Relaxed crystal structures

ZrTa5C5 (C2/m), relaxed in r2SCAN:
{"group": "C2/m", "cell": {"a": 9.978, "b": 4.518, "c": 6.299, "beta": 108.54}, "sites": [["Zr", "2a", 0, 0, 0], ["Ta", "2c", 0, 0, 0.5], ["Ta", "4i", 0.3289, 0, 0.6679], ["Ta", "4i", 0.3299, 0, 0.1628], ["C", "2b", 0, 0.5, 0], ["C", "4i", 0.169, 0, 0.3401], ["C", "4i", 0.172, 0, 0.8316]]}

Ta2Au2C (P-3m1), relaxed in r2SCAN:
{"group": "P-3m1", "cell": {"a": 3.142, "c": 9.042}, "sites": [["C", "1a", 0, 0, 0], ["Ta", "2d", "1/3", "2/3", 0.1325], ["Au", "2d", "2/3", "1/3", 0.3734]]}

Ta2Pt2C (P-3m1), relaxed in r2SCAN:
{"group": "P-3m1", "cell": {"a": 3.078, "c": 8.867}, "sites": [["C", "1a", 0, 0, 0], ["Ta", "2d", "1/3", "2/3", 0.1407], ["Pt", "2d", "2/3", "1/3", 0.3741]]}

V2Pt2C (P-3m1), no spin, relaxed in r2SCAN:
{"group": "P-3m1", "cell": {"a": 2.857, "c": 8.795}, "sites": [["C", "1a", 0, 0, 0], ["V", "2d", "1/3", "2/3", 0.1264], ["Pt", "2d", "2/3", "1/3", 0.3639]]}

Ta2CAs2 (P-3m1), relaxed in r2SCAN:
{"group": "P-3m1", "cell": {"a": 3.196, "c": 9.854}, "sites": [["C", "1a", 0, 0, 0], ["Ta", "2d", "1/3", "2/3", 0.1217], ["As", "2d", "2/3", "1/3", 0.3222]]}

Ta2Ge2C (P-3m1), relaxed in r2SCAN:
{"group": "P-3m1", "cell": {"a": 3.102, "c": 9.554}, "sites": [["C", "1a", 0, 0, 0], ["Ta", "2d", "1/3", "2/3", 0.1298], ["Ge", "2d", "2/3", "1/3", 0.3595]]}

Ta2Pd2C (P-3m1), relaxed in r2SCAN:
{"group": "P-3m1", "cell": {"a": 3.073, "c": 8.868}, "sites": [["C", "1a", 0, 0, 0], ["Ta", "2d", "1/3", "2/3", 0.1406], ["Pd", "2d", "2/3", "1/3", 0.3758]]}

Ta4Au2C3 (P-3m1), relaxed in r2SCAN:
{"group": "P-3m1", "cell": {"a": 3.144, "c": 14.194}, "sites": [["C", "1a", 0, 0, 0], ["Ta", "2d", "1/3", "2/3", 0.0936], ["C", "2d", "2/3", "1/3", 0.1841], ["Ta", "2c", 0, 0, 0.267], ["Au", "2d", "1/3", "2/3", 0.4211]]}

Ta8Pt2C7 (P-3m1), relaxed in r2SCAN:
{"group": "P-3m1", "cell": {"a": 3.144, "c": 24.15}, "sites": [["C", "1a", 0, 0, 0], ["Ta", "2d", "1/3", "2/3", 0.0542], ["C", "2d", "2/3", "1/3", 0.1071], ["Ta", "2c", 0, 0, 0.1594], ["C", "2d", "1/3", "2/3", 0.2138], ["Ta", "2d", "2/3", "1/3", 0.2685], ["C", "2c", 0, 0, 0.322], ["Ta", "2d", "1/3", "2/3", 0.3716], ["Pt", "2d", "2/3", "1/3", 0.4551]]}

Ta8Pt2C7 (P-3m1), relaxed in PBEsol:
{"group": "P-3m1", "cell": {"a": 3.124, "c": 24.084}, "sites": [["C", "1a", 0, 0, 0], ["Ta", "2d", "1/3", "2/3", 0.0541], ["C", "2d", "2/3", "1/3", 0.1069], ["Ta", "2c", 0, 0, 0.1593], ["C", "2d", "1/3", "2/3", 0.2135], ["Ta", "2d", "2/3", "1/3", 0.2681], ["C", "2c", 0, 0, 0.3215], ["Ta", "2d", "1/3", "2/3", 0.3709], ["Pt", "2d", "2/3", "1/3", 0.4555]]}

Ta8Pt2C7 (P4/mmm), relaxed in r2SCAN:
{"group": "P4/mmm", "cell": {"a": 3.136, "c": 21.018}, "sites": [["Ta", "1a", 0, 0, 0], ["C", "1c", 0.5, 0.5, 0], ["Ta", "2h", 0.5, 0.5, 0.1055], ["C", "2g", 0, 0, 0.1065], ["Ta", "2g", 0, 0, 0.2112], ["C", "2h", 0.5, 0.5, 0.2141], ["Ta", "2h", 0.5, 0.5, 0.3165], ["C", "2g", 0, 0, 0.3175], ["Pt", "2g", 0, 0, 0.4168], ["Ta", "1d", 0.5, 0.5, 0.5]]}

Ta8Pt2C7 (R-3m), relaxed in r2SCAN:
{"group": "R-3m", "cell": {"a": 3.137, "c": 72.89}, "sites": [["C", "3a", 0, 0, 0], ["Ta", "6c", 0, 0, 0.3513], ["C", "6c", 0, 0, 0.2978], ["Ta", "6c", 0, 0, 0.0529], ["C", "6c", 0, 0, 0.4043], ["Ta", "6c", 0, 0, 0.2442], ["C", "6c", 0, 0, 0.1069], ["Ta", "6c", 0, 0, 0.4566], ["Pt", "6c", 0, 0, 0.1822]]}
